Relaxed structures from a DFT study of these cases:
- tetrakis(dimethylamido)hafnium adsorbed on a full inhibitor layer of isopropanol (bound by iPrOH → C3H7O* + ½ H2; 3.8 per nm²) on bare Ru(0001)
- the reaction Hf(NMe2)4 → C8H23HfN4* + H* (by C-H scission; Hf(NMe2)4 = tetrakis(dimethylamido)hafnium) at a full inhibitor layer of isopropanol (bound by iPrOH → C3H7O* + ½ H2; 3.8 per nm²) on bare Ru(0001)
- the reaction [C3H7O]* + Hf(NMe2)4 → NMe2* + [C3H7O]Hf(NMe2)3 (Hf(NMe2)4 = tetrakis(dimethylamido)hafnium) at a full inhibitor layer of isopropanol (bound by iPrOH → C3H7O* + ½ H2; 3.8 per nm²) on bare Ru(0001)
- tetrakis(dimethylamido)hafnium adsorbed on a full inhibitor layer of isopropanol (bound by iPrOH → C3H7O* + ½ H2; 3.8 per nm²), less one molecule per cell, on bare Ru(0001)
- the reaction Hf(NMe2)4 → C8H23HfN4* + H* (by C-H scission; Hf(NMe2)4 = tetrakis(dimethylamido)hafnium) at a full inhibitor layer of isopropanol (bound by iPrOH → C3H7O* + ½ H2; 3.8 per nm²), less one molecule per cell, on bare Ru(0001)
- the reaction [C3H7O]* + Hf(NMe2)4 → NMe2* + [C3H7O]Hf(NMe2)3 (Hf(NMe2)4 = tetrakis(dimethylamido)hafnium) at a full inhibitor layer of isopropanol (bound by iPrOH → C3H7O* + ½ H2; 3.8 per nm²), less one molecule per cell, on bare Ru(0001)
- the reaction Hf(NMe2)4 → Hf(NMe2)3* + NMe2* (Hf(NMe2)4 = tetrakis(dimethylamido)hafnium) at a full inhibitor layer of isopropanol (bound by iPrOH → C3H7O* + ½ H2; 3.8 per nm²), less one molecule per cell, on bare Ru(0001)

They can include metastable forms and reference structures, such as a clean host or a free molecule. Learned potentials proposed many of the starting structures, and made any amorphous part.

A slab (C26H66HfN4O6Ru100), relaxed in r2SCAN+rVV10 with the first 50 atoms held:
203
Lattice="13.485 0 0 -6.7425 11.6784 0 0 0 30" pbc="T T F"
Ru 0 1.557 6
Ru 2.697 1.557 6
Ru 5.394 1.557 6
Ru 8.091 1.557 6
Ru 10.788 1.557 6
Ru -1.349 3.893 6
Ru 1.348 3.893 6
Ru 4.045 3.893 6
Ru 6.742 3.893 6
Ru 9.439 3.893 6
Ru -2.697 6.229 6
Ru 0 6.229 6
Ru 2.697 6.229 6
Ru 5.394 6.229 6
Ru 8.091 6.229 6
Ru -4.046 8.564 6
Ru -1.349 8.564 6
Ru 1.348 8.564 6
Ru 4.045 8.564 6
Ru 6.742 8.564 6
Ru -5.394 10.9 6
Ru -2.697 10.9 6
Ru 0 10.9 6
Ru 2.697 10.9 6
Ru 5.394 10.9 6
Ru 1.348 0.779 8.126
Ru 4.045 0.779 8.126
Ru 6.742 0.779 8.126
Ru 9.439 0.779 8.126
Ru 12.136 0.779 8.126
Ru 0 3.114 8.126
Ru 2.697 3.114 8.126
Ru 5.394 3.114 8.126
Ru 8.091 3.114 8.126
Ru 10.788 3.114 8.126
Ru -1.349 5.45 8.126
Ru 1.348 5.45 8.126
Ru 4.045 5.45 8.126
Ru 6.742 5.45 8.126
Ru 9.439 5.45 8.126
Ru -2.697 7.786 8.126
Ru 0 7.786 8.126
Ru 2.697 7.786 8.126
Ru 5.394 7.786 8.126
Ru 8.091 7.786 8.126
Ru -4.046 10.121 8.126
Ru -1.349 10.121 8.126
Ru 1.348 10.121 8.126
Ru 4.045 10.121 8.126
Ru 6.742 10.121 8.126
Ru 5.403 1.569 10.249
Ru 10.785 1.555 10.22
Ru 1.347 3.897 10.221
Ru 5.401 6.226 10.245
Ru 8.084 6.225 10.238
Ru 1.338 8.565 10.236
Ru 4.053 8.551 10.242
Ru 6.732 8.562 10.248
Ru -5.396 10.896 10.232
Ru -0.001 10.901 10.247
Ru 2.688 10.911 10.244
Ru 8.089 1.549 10.269
Ru 0 1.562 10.279
Ru 2.694 1.564 10.284
Ru -1.357 3.887 10.265
Ru 4.046 3.886 10.254
Ru 6.732 3.91 10.251
Ru 9.442 3.905 10.259
Ru -2.701 6.234 10.254
Ru 0.012 6.233 10.262
Ru 2.687 6.226 10.271
Ru -4.042 8.57 10.26
Ru -1.344 8.561 10.26
Ru -2.707 10.887 10.256
Ru 5.403 10.895 10.278
Ru 1.336 0.714 12.323
Ru 4.098 0.779 12.303
Ru 6.723 0.766 12.316
Ru 9.448 0.801 12.302
Ru 12.084 0.816 12.303
Ru 0.027 3.145 12.315
Ru 2.699 3.119 12.331
Ru 5.364 3.134 12.286
Ru 8.062 3.119 12.28
Ru 10.789 3.116 12.336
Ru -1.394 5.475 12.294
Ru 1.353 5.454 12.338
Ru 4.073 5.465 12.28
Ru 9.479 5.485 12.287
Ru -2.667 7.782 12.298
Ru -0.025 7.757 12.304
Ru 2.686 7.804 12.318
Ru 5.423 7.782 12.288
Ru 8.096 7.767 12.28
Ru -4.068 10.095 12.308
Ru -1.349 10.131 12.318
Ru 1.402 10.095 12.303
Ru 4.032 10.069 12.294
Ru 6.768 10.134 12.338
Ru 6.752 5.447 12.433
O 1.355 3.901 13.827
O 10.692 1.511 13.873
O 2.685 9.331 13.881
O -1.294 11.668 13.865
O -5.72 11.058 13.989
H 8.383 3.766 14.314
N 6.905 5.271 14.376
H 13.132 0.561 14.923
H 5.787 6.948 14.893
H -3.67 8.241 14.886
H 5.49 9.966 14.915
H 8.629 0.423 15.035
C 7.579 4.157 14.981
H 0.465 9.859 15.097
H 3.77 1.448 15.184
H 6.894 3.33 15.213
H 0.683 8.113 15.185
C -6.426 11.409 15.193
C 5.364 0.047 15.297
C 10.583 1.296 15.295
H 5.353 2.199 15.335
H 3.449 3.554 15.313
C 1.324 3.888 15.267
H -0.666 4.725 15.257
C 6.097 5.994 15.327
H 3.062 7.19 15.308
H 8.244 7.547 15.284
C 2.504 9.242 15.304
H -3.179 10.579 15.319
H 11.114 0.358 15.494
H 1.03 2.869 15.543
H 10.016 5.832 15.45
H 0.63 5.899 15.515
H -1.715 9.604 15.452
H 2.96 5.23 15.567
H 5.186 5.434 15.59
C 1.031 9.07 15.592
C 9.135 1.125 15.706
C 4.739 1.365 15.682
H 8.602 2.074 15.668
H -1.19 2.537 15.687
C 0.297 4.885 15.748
C -4.262 7.803 15.696
H 4.395 8.281 15.708
H 2.858 10.193 15.721
C 6.239 10.228 15.669
H -0.352 11.673 15.683
H 10.74 3.378 15.797
C 2.708 4.193 15.793
C 3.331 8.101 15.848
H 6.886 9.362 15.824
C -2.184 10.537 15.767
H 1.964 0.949 15.858
H 8.092 4.45 15.91
C 11.26 2.44 16.016
H -1.545 7.253 15.974
C 1.279 0.204 16.261
H 6.658 6.182 16.255
C -3.57 6.578 16.258
H -4.385 8.557 16.48
H 5.736 10.459 16.614
H 9.081 0.745 16.73
H 0.828 9.095 16.666
H -4.878 11.051 16.658
H 4.603 1.447 16.763
H 0.163 4.796 16.829
C -2.19 6.917 16.789
H 2.754 4.048 16.876
H 3.135 7.957 16.914
H -2.284 10.536 16.856
H 0.722 0.657 17.087
H 11.244 2.277 17.098
H -1.734 6.042 17.253
O 9.129 6.022 17.287
H 6.972 2.208 17.498
H -2.261 7.712 17.538
H 6.234 3.812 17.606
H 5.696 7.915 17.881
C 6.672 3.002 18.199
H 7.395 8.242 18.238
C 6.46 7.878 18.672
H 5.867 2.591 18.83
Hf 8.316 5.448 18.937
N 7.781 3.475 18.999
H 4.593 5.99 18.956
H 8.764 1.603 19.142
N 6.622 6.538 19.199
H -2.531 4.638 19.277
H 6.153 8.587 19.456
C 5.378 6.019 19.728
C 8.362 2.407 19.78
H 5.511 5.005 20.11
C -2.559 5.178 20.233
H -1.778 5.951 20.188
H 7.62 1.945 20.449
H 9.176 2.786 20.402
N 9.611 5.742 20.468
H 5 6.644 20.55
H -2.275 4.46 21.017
C 9.541 6.474 21.71
H -3.232 7.314 21.729
H 8.539 6.879 21.856
H 9.777 5.832 22.572

A slab (C17H41NO5Ru100), relaxed in r2SCAN+rVV10 with the first 50 atoms held:
164
Lattice="13.485 0 0 -6.7425 11.6784 0 0 0 30" pbc="T T F"
Ru 0 1.557 6
Ru 2.697 1.557 6
Ru 5.394 1.557 6
Ru 8.091 1.557 6
Ru 10.788 1.557 6
Ru -1.349 3.893 6
Ru 1.348 3.893 6
Ru 4.045 3.893 6
Ru 6.742 3.893 6
Ru 9.439 3.893 6
Ru -2.697 6.229 6
Ru 0 6.229 6
Ru 2.697 6.229 6
Ru 5.394 6.229 6
Ru 8.091 6.229 6
Ru -4.046 8.564 6
Ru -1.349 8.564 6
Ru 1.348 8.564 6
Ru 4.045 8.564 6
Ru 6.742 8.564 6
Ru -5.394 10.9 6
Ru -2.697 10.9 6
Ru 0 10.9 6
Ru 2.697 10.9 6
Ru 5.394 10.9 6
Ru 1.348 0.779 8.126
Ru 4.045 0.779 8.126
Ru 6.742 0.779 8.126
Ru 9.439 0.779 8.126
Ru 12.136 0.779 8.126
Ru 0 3.114 8.126
Ru 2.697 3.114 8.126
Ru 5.394 3.114 8.126
Ru 8.091 3.114 8.126
Ru 10.788 3.114 8.126
Ru -1.349 5.45 8.126
Ru 1.348 5.45 8.126
Ru 4.045 5.45 8.126
Ru 6.742 5.45 8.126
Ru 9.439 5.45 8.126
Ru -2.697 7.786 8.126
Ru 0 7.786 8.126
Ru 2.697 7.786 8.126
Ru 5.394 7.786 8.126
Ru 8.091 7.786 8.126
Ru -4.046 10.121 8.126
Ru -1.349 10.121 8.126
Ru 1.348 10.121 8.126
Ru 4.045 10.121 8.126
Ru 6.742 10.121 8.126
Ru 10.786 1.555 10.213
Ru 1.35 3.901 10.224
Ru 6.724 3.901 10.235
Ru 5.404 6.237 10.247
Ru 8.093 6.234 10.238
Ru 1.339 8.565 10.239
Ru 4.048 8.551 10.236
Ru 6.733 8.567 10.247
Ru -5.389 10.896 10.224
Ru -0.001 10.9 10.249
Ru 2.686 10.912 10.24
Ru 8.083 1.545 10.261
Ru 0 1.556 10.275
Ru 2.697 1.566 10.295
Ru 5.394 1.577 10.251
Ru -1.357 3.887 10.265
Ru 4.047 3.872 10.279
Ru 9.45 3.907 10.257
Ru -2.703 6.236 10.254
Ru 0.009 6.236 10.26
Ru 2.682 6.234 10.27
Ru -4.035 8.575 10.26
Ru -1.345 8.559 10.253
Ru -2.706 10.889 10.26
Ru 5.403 10.898 10.273
Ru 1.335 0.728 12.326
Ru 6.727 0.745 12.313
Ru 4.098 0.795 12.318
Ru 9.453 0.797 12.299
Ru 12.088 0.81 12.305
Ru 0.034 3.146 12.304
Ru 2.671 3.118 12.339
Ru 8.093 3.124 12.261
Ru 10.79 3.112 12.327
Ru 6.727 5.447 12.347
Ru -1.401 5.482 12.293
Ru 1.337 5.456 12.331
Ru 4.044 5.497 12.267
Ru 9.469 5.48 12.294
Ru 8.084 7.735 12.286
Ru -2.682 7.786 12.303
Ru -0.033 7.773 12.3
Ru 2.692 7.807 12.324
Ru 5.437 7.788 12.292
Ru -4.082 10.11 12.33
Ru -1.347 10.133 12.311
Ru 1.393 10.101 12.31
Ru 4.03 10.071 12.288
Ru 6.758 10.111 12.314
Ru 5.428 3.196 12.392
O 10.732 1.446 13.864
O 1.247 3.948 13.863
O 2.695 9.352 13.866
O -5.502 10.853 13.883
O -1.279 11.614 13.856
N 6.211 4.344 14.074
H 7.959 3.075 14.249
H 4.439 5.406 14.542
C 7.357 3.83 14.811
H -1.062 4.678 14.954
C 5.354 5.037 15.028
H 8.035 4.634 15.124
H 7.149 8.621 15.08
C 10.732 1.041 15.243
H 0.104 5.976 15.227
C -5.956 10.737 15.25
H 6.459 10.981 15.216
H 4.145 11.632 15.23
H 8.58 0.975 15.274
C 0.961 4 15.275
H 0.595 8.726 15.289
C 2.673 9.28 15.296
H -1.44 9.359 15.299
H -2.926 10.286 15.348
C -1.167 11.499 15.28
H -0.684 1.527 15.379
H 1.724 7.37 15.359
H 4.194 7.772 15.406
H 4.822 9.42 15.396
H 5.558 1.953 15.46
C -0.175 4.965 15.532
H 5.873 5.904 15.459
H -0.095 11.394 15.502
H 1.567 1.03 15.61
H 0.652 2.988 15.551
H 3.98 1.206 15.652
H 7.034 3.27 15.7
H 2.572 5.343 15.748
C 1.536 8.382 15.725
H -4.725 9.022 15.69
C 7.706 9.309 15.723
C -1.903 10.252 15.723
H 2.494 10.302 15.655
H 3.007 3.623 15.773
H 5.055 4.361 15.84
C 4.02 8.785 15.78
C 5.04 1.098 15.892
C 9.401 1.364 15.884
C 11.886 1.714 15.941
H 9.289 2.445 15.983
H 11.717 2.791 15.986
C 2.226 4.344 16.022
C 1.494 0.07 16.129
H -4.245 11.419 16.388
H -0.438 4.974 16.593
H 7.345 9.205 16.75
H 1.44 8.36 16.813
H -1.918 10.168 16.813
H 9.345 0.921 16.882
H 4.063 8.774 16.872
H 5.167 1.104 16.977
H 12.008 1.332 16.958
H 0.934 0.216 17.055
H 2.052 4.318 17.101

A molecule (C9H25HfN3O), relaxed in r2SCAN+rVV10:
39
C9H25HfN3O
C 1.619 2.557 -1.847
C 0.325 1.871 -2.257
C -0.866 2.815 -2.189
O 0.096 0.757 -1.435
H 1.837 3.407 -2.496
H 1.537 2.918 -0.818
H 2.454 1.857 -1.899
H 0.429 1.51 -3.291
H -0.735 3.661 -2.866
H -1.782 2.29 -2.46
H -0.978 3.2 -1.172
Hf -0.077 -0.416 0.094
C -2.787 -0.588 1.753
N -1.624 0.129 1.285
C -1.644 1.524 1.68
H -3.72 -0.148 1.369
H -2.745 -1.629 1.43
H -2.853 -0.575 2.851
H -0.749 2.045 1.316
H -1.659 1.637 2.774
H -2.518 2.058 1.278
C -1.305 -2.555 -1.608
N -0.384 -2.33 -0.512
C 0.259 -3.551 -0.083
H -1.764 -1.614 -1.931
H -2.12 -3.236 -1.32
H -0.804 -2.993 -2.484
H 0.96 -3.348 0.729
H -0.473 -4.288 0.278
H 0.817 -4.028 -0.904
C 1.768 -0.085 2.659
N 1.587 -0.371 1.254
C 2.849 -0.569 0.569
H 0.801 0.068 3.141
H 2.277 -0.912 3.177
H 2.377 0.817 2.816
H 3.5 0.316 0.635
H 3.408 -1.422 0.983
H 2.687 -0.776 -0.496

A slab (C23H59HfN4O5Ru100), relaxed in r2SCAN+rVV10 with the first 50 atoms held:
192
Lattice="13.485 0 0 -6.7425 11.6784 0 0 0 27.5" pbc="T T F"
Ru 0 1.557 6
Ru 2.697 1.557 6
Ru 5.394 1.557 6
Ru 8.091 1.557 6
Ru 10.788 1.557 6
Ru -1.349 3.893 6
Ru 1.348 3.893 6
Ru 4.045 3.893 6
Ru 6.742 3.893 6
Ru 9.439 3.893 6
Ru -2.697 6.229 6
Ru 0 6.229 6
Ru 2.697 6.229 6
Ru 5.394 6.229 6
Ru 8.091 6.229 6
Ru -4.046 8.564 6
Ru -1.349 8.564 6
Ru 1.348 8.564 6
Ru 4.045 8.564 6
Ru 6.742 8.564 6
Ru -5.394 10.9 6
Ru -2.697 10.9 6
Ru 0 10.9 6
Ru 2.697 10.9 6
Ru 5.394 10.9 6
Ru 1.348 0.779 8.126
Ru 4.045 0.779 8.126
Ru 6.742 0.779 8.126
Ru 9.439 0.779 8.126
Ru 12.136 0.779 8.126
Ru 0 3.114 8.126
Ru 2.697 3.114 8.126
Ru 5.394 3.114 8.126
Ru 8.091 3.114 8.126
Ru 10.788 3.114 8.126
Ru -1.349 5.45 8.126
Ru 1.348 5.45 8.126
Ru 4.045 5.45 8.126
Ru 6.742 5.45 8.126
Ru 9.439 5.45 8.126
Ru -2.697 7.786 8.126
Ru 0 7.786 8.126
Ru 2.697 7.786 8.126
Ru 5.394 7.786 8.126
Ru 8.091 7.786 8.126
Ru -4.046 10.121 8.126
Ru -1.349 10.121 8.126
Ru 1.348 10.121 8.126
Ru 4.045 10.121 8.126
Ru 6.742 10.121 8.126
Ru 2.691 1.568 10.237
Ru 10.791 1.557 10.222
Ru 1.363 3.89 10.239
Ru 8.088 6.221 10.243
Ru -1.35 8.562 10.244
Ru 4.045 8.563 10.218
Ru 6.743 8.56 10.247
Ru -5.385 10.902 10.241
Ru -0.012 10.9 10.249
Ru 0 1.549 10.277
Ru 5.395 1.569 10.254
Ru 8.096 1.552 10.251
Ru -1.357 3.897 10.25
Ru 4.064 3.9 10.258
Ru 6.727 3.902 10.265
Ru 9.449 3.899 10.254
Ru -2.687 6.23 10.273
Ru -0.001 6.234 10.251
Ru 2.699 6.232 10.283
Ru 5.401 6.216 10.272
Ru 1.354 8.54 10.256
Ru -4.04 8.575 10.274
Ru -2.697 10.894 10.255
Ru 2.697 10.91 10.272
Ru 5.394 10.916 10.263
Ru 1.393 0.753 12.322
Ru 4.04 0.785 12.256
Ru 6.77 0.771 12.286
Ru 9.476 0.803 12.316
Ru 12.106 0.789 12.328
Ru 2.727 3.131 12.283
Ru 8.105 3.117 12.251
Ru 10.768 3.09 12.316
Ru 0.037 3.163 12.277
Ru -1.314 5.409 12.328
Ru 1.36 5.436 12.304
Ru 4.067 5.393 12.315
Ru 9.477 5.437 12.281
Ru -2.706 7.787 12.303
Ru -0.015 7.84 12.32
Ru 2.738 7.796 12.311
Ru 5.362 7.81 12.295
Ru 8.089 7.796 12.276
Ru -1.317 10.08 12.313
Ru 1.344 10.132 12.266
Ru 4.054 10.066 12.292
Ru 6.747 10.132 12.274
Ru -4.082 10.166 12.337
Ru 6.794 5.475 12.437
Ru 5.387 3.077 12.495
O 10.666 1.559 13.938
O -0.083 4.57 13.895
O 4.012 8.728 13.952
O -0.402 9.123 13.991
O -4.514 11.513 14.057
H 6.475 0.566 14.191
H 8.283 7.599 14.294
H 7.625 1.984 14.447
H 9.409 5.545 14.381
H -2.345 7.353 14.412
H 6.828 9.908 14.505
N 5.57 2.463 14.615
N 7.288 5.743 14.561
H 3.224 6.686 14.615
H 4.156 0.876 14.694
H 8.508 4.028 14.665
H 6.519 7.689 14.688
H -3.036 9.003 14.713
C 6.674 1.545 14.752
H 1.959 10.244 14.779
H 0.941 2.39 14.937
C 8.53 5.086 14.916
H 1.968 5.509 14.926
C 7.434 7.136 14.881
Hf 5.547 4.545 15.046
H 3.513 2.479 15.083
H -1.237 3.422 15.093
C -2.366 8.227 15.101
H 12.281 0.121 15.222
H 0.678 0.545 15.162
C 4.386 1.833 15.189
C -0.355 4.062 15.206
H 4.355 10.301 15.178
C -5.31 11.444 15.245
H 9.745 0.398 15.339
C 10.461 1.227 15.333
C -0.966 8.79 15.255
C 3.855 9.337 15.256
C 2.799 6.051 15.394
H -5.241 9.331 15.419
C 7.492 10.114 15.367
H 1.827 8.639 15.497
C 2.389 9.572 15.533
C 0.816 3.209 15.648
H 1.743 3.777 15.653
H -0.315 8.024 15.698
H -1.608 10.787 15.663
H 6.784 1.155 15.772
H -1.54 5.758 15.772
C 11.769 0.765 15.934
H 8.844 2.568 15.934
H 7.749 7.284 15.926
H 10.457 3.292 15.968
N 3.807 5.188 15.978
H 8.755 5.194 15.987
H -2.771 7.854 16.049
C 9.891 2.376 16.144
C -0.983 10.027 16.135
H 12.415 1.612 16.16
C -0.694 5.189 16.159
H 2.36 6.713 16.156
H 5.597 8.463 16.202
H 4.555 1.618 16.253
H 0.153 5.863 16.292
H 6.874 10.081 16.266
H 0.022 10.428 16.26
C 4.532 8.567 16.381
C 2.245 0.026 16.506
H 4.116 7.577 16.538
H 2.258 10.029 16.519
H 2.582 1.057 16.565
H 0.654 2.8 16.65
H -3.634 11.038 16.56
H 11.594 0.209 16.86
N 6.385 4.151 16.917
H -0.969 4.782 17.136
H 6.269 6.256 17.114
H -1.394 9.797 17.121
H 9.968 2.13 17.206
H 6.405 2.081 17.307
H 4.414 9.139 17.307
H 2.409 4.519 17.431
C 3.445 4.872 17.353
H -5.126 11.516 17.38
C 6.59 5.373 17.674
C 6.616 3.031 17.793
H 4.092 4.099 17.764
H 7.645 5.519 17.962
H 3.518 5.761 18.001
H 7.655 2.995 18.159
H 6.004 5.369 18.606
H 5.974 3.085 18.69

A slab (C23H59HfN4O5Ru100), relaxed in r2SCAN+rVV10 with the first 50 atoms held:
192
Lattice="13.485 0 0 -6.7425 11.6784 0 0 0 27.5" pbc="T T F"
Ru 0 1.557 6
Ru 2.697 1.557 6
Ru 5.394 1.557 6
Ru 8.091 1.557 6
Ru 10.788 1.557 6
Ru -1.349 3.893 6
Ru 1.348 3.893 6
Ru 4.045 3.893 6
Ru 6.742 3.893 6
Ru 9.439 3.893 6
Ru -2.697 6.229 6
Ru 0 6.229 6
Ru 2.697 6.229 6
Ru 5.394 6.229 6
Ru 8.091 6.229 6
Ru -4.046 8.564 6
Ru -1.349 8.564 6
Ru 1.348 8.564 6
Ru 4.045 8.564 6
Ru 6.742 8.564 6
Ru -5.394 10.9 6
Ru -2.697 10.9 6
Ru 0 10.9 6
Ru 2.697 10.9 6
Ru 5.394 10.9 6
Ru 1.348 0.779 8.126
Ru 4.045 0.779 8.126
Ru 6.742 0.779 8.126
Ru 9.439 0.779 8.126
Ru 12.136 0.779 8.126
Ru 0 3.114 8.126
Ru 2.697 3.114 8.126
Ru 5.394 3.114 8.126
Ru 8.091 3.114 8.126
Ru 10.788 3.114 8.126
Ru -1.349 5.45 8.126
Ru 1.348 5.45 8.126
Ru 4.045 5.45 8.126
Ru 6.742 5.45 8.126
Ru 9.439 5.45 8.126
Ru -2.697 7.786 8.126
Ru 0 7.786 8.126
Ru 2.697 7.786 8.126
Ru 5.394 7.786 8.126
Ru 8.091 7.786 8.126
Ru -4.046 10.121 8.126
Ru -1.349 10.121 8.126
Ru 1.348 10.121 8.126
Ru 4.045 10.121 8.126
Ru 6.742 10.121 8.126
Ru 8.085 1.55 10.237
Ru 2.691 1.569 10.244
Ru 5.396 1.571 10.234
Ru 10.791 1.559 10.237
Ru 1.355 3.887 10.244
Ru 9.448 3.902 10.245
Ru 8.083 6.222 10.243
Ru -1.347 8.565 10.222
Ru 4.041 8.567 10.227
Ru -5.396 10.905 10.211
Ru 0.007 1.562 10.268
Ru -1.351 3.887 10.253
Ru 4.061 3.901 10.258
Ru 6.732 3.902 10.301
Ru -2.695 6.232 10.277
Ru -0.001 6.24 10.258
Ru 2.698 6.231 10.281
Ru 5.399 6.216 10.282
Ru 1.349 8.545 10.273
Ru -4.041 8.562 10.274
Ru 6.734 8.566 10.256
Ru -2.692 10.902 10.268
Ru -0.005 10.898 10.263
Ru 2.705 10.901 10.254
Ru 5.389 10.898 10.26
Ru 6.734 0.749 12.287
Ru 1.352 0.773 12.319
Ru 4.043 0.783 12.266
Ru 9.434 0.818 12.29
Ru 12.123 0.78 12.279
Ru 2.695 3.102 12.275
Ru 8.121 3.087 12.261
Ru 10.759 3.07 12.31
Ru 0.015 3.151 12.324
Ru -1.302 5.39 12.309
Ru 4.08 5.414 12.318
Ru 1.353 5.462 12.285
Ru 9.461 5.466 12.296
Ru -2.662 7.811 12.315
Ru -0.021 7.809 12.321
Ru 2.726 7.804 12.325
Ru 5.368 7.812 12.288
Ru 8.098 7.791 12.274
Ru -1.351 10.09 12.313
Ru 1.358 10.144 12.273
Ru 4.041 10.088 12.314
Ru -4.083 10.152 12.297
Ru 6.784 10.158 12.301
Ru 5.36 3.086 12.472
Ru 6.771 5.491 12.465
O -1.426 8.641 13.91
O -5.517 11.036 13.921
O 9.574 2.143 13.984
O -0.198 4.537 13.954
O 3.831 8.758 13.982
H 6.417 0.582 14.202
H 9.452 5.866 14.207
H 2.936 5.945 14.34
H 7.949 7.83 14.339
H 3.918 0.943 14.39
H 11.327 0.186 14.509
H 7.481 2.018 14.611
N 5.429 2.446 14.587
H 8.763 4.219 14.628
N 7.34 5.783 14.591
H 1.557 10.039 14.597
C 6.529 1.537 14.809
C 8.681 5.286 14.816
H 3.359 2.549 14.918
H 2.137 4.486 14.935
H 6.26 7.559 14.865
C 4.186 1.842 15.005
H -1.777 3.745 14.952
Hf 5.652 4.505 15.049
C 7.274 7.174 14.959
H -0.013 0.471 15.071
H 11.912 1.763 15.078
H 1.444 8.352 15.149
H -3.741 9.171 15.145
H 6.081 9.73 15.08
C -0.839 4.261 15.203
H -1.758 6.179 15.188
H -2.001 10.912 15.234
C -6.027 11.356 15.232
H 9.088 0.685 15.337
C 11.207 0.961 15.285
C 9.806 1.515 15.257
C 2.705 5.37 15.256
C -1.64 8.816 15.328
C 3.421 9.213 15.287
H -3.329 7.473 15.38
C 1.916 9.318 15.354
H 3.841 10.215 15.413
H -0.3 10.495 15.45
H 0.453 2.565 15.475
C -3.074 8.487 15.677
C -1.313 10.231 15.736
H 6.536 1.139 15.831
H 2.136 1.173 15.822
H 9.03 5.485 15.839
H 2.021 6.003 15.845
H -0.958 8.124 15.83
C 6.767 10.154 15.816
C -1.178 5.567 15.879
H 4.247 1.467 16.036
N 3.906 5.053 15.993
H 7.639 7.339 15.984
C 0.019 3.366 16.077
H -0.262 6.103 16.14
H 7.499 9.4 16.109
C 1.793 0.2 16.152
H 3.686 7.282 16.226
H -4.105 11.189 16.203
H 11.449 0.518 16.254
H 1.597 9.681 16.335
C 9.572 2.476 16.41
H 8.568 2.902 16.383
H 10.294 3.295 16.39
C 3.965 8.319 16.385
H 5.051 8.362 16.438
H 0.828 3.928 16.544
H 6.2 10.436 16.706
H -1.758 5.403 16.792
H -3.239 8.59 16.754
H -1.417 10.35 16.819
H -0.586 2.92 16.871
N 6.538 4.032 16.898
H 1.383 0.317 17.159
H 7.468 5.906 17.207
H 5.498 2.225 17.254
H 9.697 1.942 17.356
C 3.589 4.848 17.395
H 3.573 8.648 17.351
H 3.017 3.92 17.562
C 6.221 2.886 17.727
C 7.277 4.967 17.722
H 2.97 5.674 17.777
H 7.115 2.292 17.976
H 8.248 4.557 18.05
H 4.492 4.798 17.997
H 6.719 5.213 18.641
H 5.782 3.198 18.688
